Relaxed structures from a DFT study of the gas-phase oxidative addition Ir(acac)(CO)2 + HI → IrH(acac)I(CO)2; acac: acetylacetonate

They can include metastable forms and fragments. Learned potentials proposed many of the starting structures.

A free molecule (7 C, 8 H, 1 I, 1 Ir and 4 O atoms, singlet), relaxed in ωB97X-D3(BJ):
21
pbc="F F F"
Ir 1.817 0.316 -0.053
C -2.027 2.1 0.74
H -1.752 2.627 1.665
H -1.99 2.831 -0.083
H -3.045 1.7 0.824
C -1.012 1.025 0.456
O 0.198 1.43 0.511
C -1.439 -0.277 0.159
H -2.513 -0.453 0.145
C -0.61 -1.379 -0.094
C -1.22 -2.728 -0.364
H -2.301 -2.742 -0.176
H -0.721 -3.487 0.256
H -1.031 -2.984 -1.418
O 0.666 -1.372 -0.13
C 2.851 1.887 0.043
O 3.448 2.85 0.104
C 3.291 -0.742 -0.559
O 4.159 -1.404 -0.868
H 2.066 0.005 1.489
I 1.166 0.798 -2.647
